Relaxed structures: Im-3m Nb(100) on Cmcm Al2TiO5(011)

9 cells of Nb(100) on 2 of Al2TiO5(011), with [02-1] along [100]; the film is strained by +2.6% and −3.9% in the plane and +1.0% along its normal. The learned potential PET-MAD placed the film on the substrate, for up to three pairs of terminations. DFT then relaxed up to 6 Å on each side of the interface, with the rest of the substrate held and the rest of the film rigid, and the same atoms of each slab alone.

The interface (Al48Nb63O120Ti24), relaxed in r2SCAN+rVV10:
255
Lattice="-7.1802 0 0 -3.5901 -13.4145 0 0 0 44.8" pbc="T T F"
O -8.976 -9.37 6.82
O -5.386 -9.37 6.82
O -7.183 -6.997 7.163
O -3.593 -6.997 7.163
Ti -7.182 -8.76 7.321
Ti -3.592 -8.76 7.321
Al -8.975 -11.176 7.55
Al -5.385 -11.176 7.55
O -7.18 -10.959 7.568
O -3.59 -10.959 7.568
O -8.976 -12.979 7.736
O -5.386 -12.979 7.736
Al -7.182 -5.582 8.237
Al -3.591 -5.582 8.237
O -7.181 -3.708 8.288
O -3.591 -3.708 8.288
O -5.387 -5.373 8.515
O -1.797 -5.373 8.515
Al -5.386 -3.437 8.836
Al -1.796 -3.437 8.836
O -7.181 -8.903 9.105
O -3.591 -8.903 9.105
Ti -8.977 -13.302 9.448
Ti -5.387 -13.302 9.448
O -8.976 -11.033 9.405
O -5.385 -11.033 9.405
O -5.386 -1.742 9.511
O -1.796 -1.742 9.511
Al -7.181 -10.804 9.642
Al -3.591 -10.804 9.642
O -7.18 -12.751 10.082
O -3.59 -12.751 10.082
O -7.18 -6.234 10.094
O -3.59 -6.234 10.094
Ti -5.385 -5.725 10.633
Ti -1.794 -5.725 10.633
O -5.387 -3.902 10.63
O -1.797 -3.902 10.63
Al -7.18 -8.195 10.767
Al -3.59 -8.195 10.767
O -8.975 -7.819 10.986
O -5.385 -7.819 10.986
O -7.181 -10.004 11.26
O -3.59 -10.004 11.26
Al -5.386 -2.212 11.398
Al -1.796 -2.212 11.398
O -5.386 -0.31 11.736
O -1.796 -0.31 11.736
O -7.181 -2.043 11.809
O -3.591 -2.043 11.809
Al -7.181 -0.075 12.139
Al -3.591 -0.075 12.139
O -5.385 -5.742 12.427
O -1.795 -5.742 12.427
O -7.18 -7.937 12.698
O -3.59 -7.937 12.698
Al -8.975 -7.563 12.944
Al -5.385 -7.563 12.944
O -7.18 -11.872 13.024
O -3.59 -11.872 13.024
Ti -7.18 -10.039 13.074
Ti -3.59 -10.039 13.074
O -5.385 -3.01 13.406
O -1.795 -3.01 13.406
O -8.975 -9.517 13.613
O -5.385 -9.517 13.613
Ti -7.18 -2.488 13.945
Ti -3.59 -2.488 13.945
O -7.18 -0.655 13.995
O -3.59 -0.655 13.995
Al -5.385 -4.964 14.075
Al -1.795 -4.964 14.075
O -7.18 -4.59 14.32
O -3.59 -4.59 14.32
O -8.975 -6.785 14.592
O -5.385 -6.785 14.592
Al -7.18 -12.448 14.827
Al -3.59 -12.448 14.827
O -8.975 -12.216 15.209
O -5.385 -12.216 15.209
O -7.18 -10.483 15.162
O -3.59 -10.483 15.162
Al -8.975 -10.25 15.544
Al -5.385 -10.25 15.544
O -7.18 -2.499 15.779
O -3.59 -2.499 15.779
O -5.385 -4.694 16.05
O -1.795 -4.694 16.05
Al -7.18 -4.32 16.296
Al -3.59 -4.32 16.296
O -8.975 -8.629 16.376
O -5.385 -8.629 16.376
Ti -8.975 -6.796 16.425
Ti -5.385 -6.796 16.425
O -7.18 -13.182 16.758
O -3.59 -13.182 16.758
O -7.18 -6.274 16.965
O -3.59 -6.274 16.965
Ti -8.975 -12.66 17.297
Ti -5.385 -12.66 17.297
O -8.975 -10.827 17.347
O -5.385 -10.827 17.347
Al -7.18 -1.722 17.427
Al -3.59 -1.722 17.427
O -5.385 -1.347 17.672
O -1.795 -1.347 17.672
O -7.18 -3.542 17.944
O -3.59 -3.542 17.944
Al -8.975 -9.206 18.178
Al -5.385 -9.206 18.178
O -8.975 -7.24 18.514
O -5.385 -7.24 18.514
O -7.18 -8.973 18.561
O -3.59 -8.973 18.561
Al -7.18 -7.008 18.896
Al -3.59 -7.008 18.896
O -8.975 -12.671 19.131
O -5.385 -12.671 19.131
O -7.18 -1.452 19.402
O -3.59 -1.452 19.402
Al -5.385 -1.077 19.647
Al -1.795 -1.077 19.647
O -7.18 -5.386 19.727
O -3.59 -5.386 19.727
Ti -7.18 -3.553 19.777
Ti -3.59 -3.553 19.777
O -8.975 -9.939 20.11
O -5.385 -9.939 20.11
O -5.385 -3.032 20.316
O -1.795 -3.032 20.316
Ti -7.18 -9.417 20.649
Ti -3.59 -9.417 20.649
O -7.18 -7.584 20.699
O -3.59 -7.584 20.699
Al -8.975 -11.893 20.779
Al -5.385 -11.893 20.779
O -7.18 -11.519 21.024
O -3.59 -11.519 21.024
O -5.384 -0.317 21.29
O -1.816 -0.329 21.282
Al -7.183 -5.96 21.541
Al -3.567 -5.974 21.581
O -7.173 -3.988 21.908
O -3.596 -4.022 21.903
O -5.396 -5.745 21.996
O -1.766 -5.727 21.974
Al -5.384 -3.767 22.303
Al -1.798 -3.835 22.321
O -7.153 -9.395 22.459
O -3.605 -9.433 22.503
O -5.388 -11.667 22.724
O -8.978 -11.638 22.736
Al -7.173 -11.216 22.977
Al -3.601 -11.25 22.959
O -1.877 -2.207 23.119
Ti -5.4 -0.295 23.092
Ti -1.864 -0.334 23.082
O -5.368 -2.144 23.158
O -3.547 -6.624 23.53
O -3.634 -13.331 23.645
O -7.165 -6.728 23.641
O -7.222 -13.2 23.706
Al -7.106 -8.636 24.102
Ti -5.329 -6.134 24.069
O -5.401 -4.295 24.145
Al -3.552 -8.864 24.237
Ti -1.798 -6.218 24.227
O -1.839 -4.364 24.219
O -8.941 -8.387 24.448
O -5.292 -8.229 24.448
O -3.539 -10.657 24.632
O -7.028 -10.438 24.569
Al -1.927 -2.714 24.912
Al -5.414 -2.688 24.954
O -1.889 -0.825 25.157
O -5.445 -0.739 25.267
Al -7.279 -0.689 25.356
O -7.256 -2.525 25.529
Al -3.646 -0.454 25.524
O -3.672 -2.43 25.627
O -5.221 -6.042 25.992
O -1.866 -6.393 26.066
O -3.57 -8.528 26.223
O -7.004 -8.386 26.227
Al -8.925 -8.328 26.336
Al -5.217 -7.8 26.313
Ti -6.829 -10.527 26.421
Ti -3.279 -11.165 26.485
O -7.052 -12.439 26.567
O -8.781 -10.191 26.588
O -3.829 -12.998 26.683
O -5.044 -10.633 26.894
Nb -5.245 -5.168 27.917
Nb -7.534 -3.298 27.926
Nb -2.263 -6.207 28.111
Nb -3.585 -2.303 28.1
Nb -5.571 -12.47 28.236
Nb -6.384 -0.339 28.344
Nb -4.053 -9.363 28.37
Nb -8.427 -11.132 28.478
Nb -6.952 -7.934 28.462
Nb -2.981 -4.197 29.727
Nb -5.724 -2.776 29.742
Nb -1.386 -1.331 29.736
Nb -4.625 -7.117 29.794
Nb -7.394 -5.602 29.778
Nb -7.731 -13.312 29.931
Nb -6.276 -10.191 29.91
Nb -9.073 -8.587 29.89
Nb -3.406 -11.656 29.956
Nb -3.593 -2.031 31.449
Nb -5.616 -12.43 31.491
Nb -4.03 -9.363 31.517
Nb -6.852 -7.918 31.543
Nb -2.442 -6.378 31.486
Nb -5.229 -4.972 31.484
Nb -7.974 -3.449 31.456
Nb -6.4 -0.517 31.512
Nb -8.406 -10.911 31.586
Nb -7.825 -13.146 33.168
Nb -3.437 -11.656 33.168
Nb -6.229 -10.165 33.168
Nb -9.022 -8.675 33.168
Nb -4.634 -7.184 33.168
Nb -7.426 -5.694 33.168
Nb -3.038 -4.204 33.168
Nb -5.83 -2.713 33.168
Nb -1.442 -1.222 33.168
Nb -5.631 -12.401 34.839
Nb -8.423 -10.91 34.839
Nb -4.035 -9.42 34.839
Nb -6.827 -7.929 34.839
Nb -2.439 -6.439 34.839
Nb -5.232 -4.948 34.839
Nb -8.024 -3.458 34.839
Nb -3.636 -1.967 34.839
Nb -6.428 -0.477 34.839
Nb -7.827 -13.149 36.507
Nb -3.439 -11.659 36.507
Nb -6.232 -10.168 36.507
Nb -9.024 -8.678 36.507
Nb -4.636 -7.188 36.507
Nb -7.428 -5.697 36.507
Nb -3.04 -4.207 36.507
Nb -5.833 -2.716 36.507
Nb -1.445 -1.226 36.507
Nb -5.636 -12.409 38.005
Nb -8.429 -10.919 38.005
Nb -4.041 -9.428 38.005
Nb -6.833 -7.938 38.005
Nb -2.445 -6.447 38.005
Nb -5.237 -4.957 38.005
Nb -8.03 -3.466 38.005
Nb -3.642 -1.976 38.005
Nb -6.434 -0.485 38.005

The strained slab of Im-3m Nb(100) alone (Nb63), relaxed in r2SCAN+rVV10:
63
Lattice="-7.1802 0 0 -3.5901 -13.4145 0 0 0 23.04" pbc="T T F"
Nb -5.576 -12.409 6.704
Nb -8.368 -10.919 6.704
Nb -3.98 -9.428 6.704
Nb -6.773 -7.938 6.704
Nb -2.385 -6.447 6.704
Nb -5.177 -4.957 6.704
Nb -7.969 -3.466 6.704
Nb -3.581 -1.976 6.704
Nb -6.374 -0.485 6.704
Nb -7.77 -13.152 8.18
Nb -3.382 -11.662 8.18
Nb -6.174 -10.171 8.18
Nb -8.966 -8.681 8.18
Nb -4.578 -7.19 8.18
Nb -7.371 -5.7 8.18
Nb -2.983 -4.209 8.18
Nb -5.775 -2.719 8.18
Nb -1.387 -1.228 8.18
Nb -5.574 -12.405 9.831
Nb -8.367 -10.915 9.831
Nb -3.979 -9.425 9.831
Nb -6.771 -7.934 9.831
Nb -2.383 -6.444 9.831
Nb -5.175 -4.953 9.831
Nb -7.968 -3.462 9.831
Nb -3.58 -1.972 9.831
Nb -6.372 -0.481 9.831
Nb -7.766 -13.149 11.518
Nb -3.378 -11.658 11.518
Nb -6.17 -10.168 11.518
Nb -8.962 -8.677 11.518
Nb -4.574 -7.187 11.518
Nb -7.367 -5.696 11.518
Nb -2.979 -4.206 11.518
Nb -5.771 -2.715 11.518
Nb -1.383 -1.225 11.518
Nb -5.571 -12.403 13.189
Nb -8.364 -10.912 13.189
Nb -3.976 -9.422 13.189
Nb -6.768 -7.931 13.189
Nb -2.38 -6.441 13.189
Nb -5.172 -4.95 13.189
Nb -7.965 -3.46 13.189
Nb -3.577 -1.969 13.189
Nb -6.369 -0.479 13.189
Nb -7.768 -13.152 14.857
Nb -3.38 -11.661 14.857
Nb -6.172 -10.171 14.857
Nb -8.964 -8.68 14.857
Nb -4.577 -7.19 14.857
Nb -7.369 -5.699 14.857
Nb -2.981 -4.209 14.857
Nb -5.773 -2.718 14.857
Nb -1.385 -1.228 14.857
Nb -5.577 -12.412 16.355
Nb -8.369 -10.921 16.355
Nb -3.981 -9.431 16.355
Nb -6.774 -7.94 16.355
Nb -2.386 -6.449 16.355
Nb -5.178 -4.959 16.355
Nb -7.97 -3.469 16.355
Nb -3.583 -1.978 16.355
Nb -6.375 -0.487 16.355
